Relaxed structures: I4/mmm In(101) on Fm-3m ScAs(100)

5 cells of In(101) on 3 of ScAs(100), with [1-3-1] along [001]; the film is strained by −1.2% and −4.7% in the plane and +4.8% along its normal. The learned potential PET-MAD placed the film on the substrate, for up to three pairs of terminations. DFT then relaxed up to 6 Å on each side of the interface, with the rest of the substrate held and the rest of the film rigid, and the same atoms of each slab alone.

The strained slab of I4/mmm In(101) alone (In25), relaxed in r2SCAN+rVV10:
25
Lattice="3.868 3.868 0 -7.7361 3.868 0 0 0 25.6" pbc="T T F"
In -3.09 2.414 7.242
In 0.004 3.186 7.242
In 3.098 3.961 7.242
In -5.412 4.735 7.244
In -2.316 5.508 7.237
In 0.55 1.472 9.977
In -4.865 3.018 9.976
In -1.771 3.793 9.974
In 1.323 4.566 9.976
In -4.09 6.113 9.975
In -1.209 1.943 12.799
In 1.886 2.717 12.799
In -6.624 3.491 12.799
In -3.53 4.264 12.799
In -0.435 5.038 12.799
In -2.993 2.443 15.587
In 0.101 3.217 15.587
In 3.195 3.991 15.587
In -5.314 4.764 15.587
In -2.22 5.538 15.587
In 0.64 1.413 18.374
In -4.775 2.96 18.374
In -1.681 3.734 18.374
In 1.414 4.507 18.374
In -4.001 6.054 18.374
